Relaxed crystal structures

Cs4Al6O11 (C2/m), relaxed in r2SCAN:
{"group": "C2/m", "cell": {"a": 9.963, "b": 5.723, "c": 12.196, "beta": 101.62}, "sites": [["Cs", "4i", 0.6274, 0, 0.23], ["Cs", "4i", 0.9788, 0, 0.3587], ["Al", "4i", 0.9163, 0, 0.0705], ["Al", "4i", 0.2803, 0, 0.1612], ["Al", "4i", 0.3218, 0, 0.4521], ["O", "4i", 0.104, 0, 0.0808], ["O", "8j", 0.8618, 0.2475, 0.128], ["O", "4i", 0.2771, 0, 0.3032], ["O", "2d", 0, 0.5, 0.5], ["O", "4f", 0.25, 0.25, 0.5]]}

Cs2Al4O7 (C2), relaxed in r2SCAN:
{"group": "C2", "cell": {"a": 9.884, "b": 5.712, "c": 15.066, "beta": 104.42}, "sites": [["Cs", "4c", 0.0714, 0.295, 0.2807], ["Cs", "4c", 0.451, 0.3115, 0.3847], ["Al", "4c", 0.1744, 0.0496, 0.0319], ["Al", "4c", 0.356, 0.3022, 0.1501], ["Al", "4c", 0.2133, 0.7918, 0.2227], ["Al", "4c", 0.318, 0.8216, 0.4604], ["O", "2a", 0, 0.1023, 0], ["O", "4c", 0.2831, 0.3041, 0.0276], ["O", "4c", 0.2562, 0.0315, 0.1541], ["O", "4c", 0.5317, 0.2692, 0.1948], ["O", "4c", 0.2934, 0.5353, 0.1999], ["O", "4c", 0.2746, 0.8582, 0.3389], ["O", "4c", 0.2568, 0.0645, 0.51], ["O", "2b", 0, 0.3068, 0.5]]}

Cs3Al7O12 (R3m), relaxed in r2SCAN:
{"group": "R3m", "cell": {"a": 5.692, "c": 33.813}, "sites": [["Cs", "3a", 0, 0, 0.75], ["Cs", "3a", 0, 0, 0.449], ["Cs", "3a", 0, 0, 0.555], ["Al", "9b", 0.4855, 0.5145, 0.9898], ["Al", "3a", 0, 0, 0.042], ["Al", "3a", 0, 0, 0.1462], ["Al", "3a", 0, 0, 0.847], ["Al", "3a", 0, 0, 0.9488], ["O", "9b", 0.1738, 0.8262, 0.0246], ["O", "9b", 0.824, 0.176, 0.9679], ["O", "9b", 0.8302, 0.1698, 0.1601], ["O", "3a", 0, 0, 0.2948], ["O", "3a", 0, 0, 0.0929], ["O", "3a", 0, 0, 0.8987]]}

Cs2Al4O7 (P-1), relaxed in r2SCAN:
{"group": "P-1", "cell": {"a": 5.737, "b": 5.551, "c": 13.331, "alpha": 77.61, "beta": 84.99, "gamma": 90.29}, "sites": [["Cs", "2i", 0.7975, 0.6339, 0.2457], ["Cs", "2i", 0.7673, 0.0401, 0.4197], ["Al", "2i", 0.1219, 0.1291, 0.0523], ["Al", "2i", 0.6177, 0.3149, 0.0514], ["Al", "2i", 0.2982, 0.1305, 0.2628], ["Al", "2i", 0.266, 0.549, 0.4213], ["O", "2i", 0.1545, 0.8384, 0.0086], ["O", "2i", 0.344, 0.3493, -0.0132], ["O", "2i", 0.0748, 0.1326, 0.1783], ["O", "2i", 0.5556, 0.1808, 0.1765], ["O", "2i", 0.2708, 0.3561, 0.3338], ["O", "2i", 0.2937, 0.8528, 0.351], ["O", "1g", 0, 0.5, 0.5], ["O", "1h", 0.5, 0.5, 0.5]]}

Cs4Al6O11 (C2/m), relaxed in r2SCAN:
{"group": "C2/m", "cell": {"a": 9.922, "b": 5.726, "c": 12.514, "beta": 95.4}, "sites": [["Cs", "4i", 0.4532, 0, 0.2085], ["Cs", "4i", 0.1354, 0, 0.3166], ["Al", "4i", 0.1143, 0, 0.0617], ["Al", "4i", 0.7788, 0, 0.158], ["Al", "4i", 0.827, 0, 0.446], ["O", "4i", 0.9311, 0, 0.0826], ["O", "8j", 0.1898, 0.2504, 0.114], ["O", "4i", 0.8156, 0, 0.2985], ["O", "2c", 0, 0, 0.5], ["O", "4f", 0.25, 0.25, 0.5]]}

Cs4Al6O11 (R-3m), relaxed in r2SCAN:
{"group": "R-3m", "cell": {"a": 5.762, "c": 38.548}, "sites": [["Cs", "6c", 0, 0, 0.2505], ["Cs", "6c", 0, 0, 0.4564], ["Al", "6c", 0, 0, 0.06], ["Al", "6c", 0, 0, 0.1516], ["Al", "6c", 0, 0, 0.3728], ["O", "6c", 0, 0, 0.1056], ["O", "9d", 0.5, 0, 0.5], ["O", "18h", 0.1662, 0.8338, 0.6204]]}

K4Al6O11 (R3), relaxed in r2SCAN:
{"group": "R3", "cell": {"a": 5.046, "c": 33.86}, "sites": [["K", "3a", 0, 0, 0.76], ["K", "3a", 0, 0, 0.2422], ["K", "3a", 0, 0, 0.4419], ["K", "3a", 0, 0, 0.5604], ["Al", "3a", 0, 0, 0.3359], ["Al", "3a", 0, 0, 0.6664], ["Al", "3a", 0, 0, 0.0461], ["Al", "3a", 0, 0, 0.9562], ["Al", "3a", 0, 0, 0.1502], ["Al", "3a", 0, 0, 0.8521], ["O", "9b", 0.3442, 0.0002, 0.0319], ["O", "9b", 0.6557, -0.0001, 0.9703], ["O", "9b", 0.3333, 0.3085, 0.1678], ["O", "3a", 0, 0, 0.0983], ["O", "3a", 0, 0, 0.904]]}
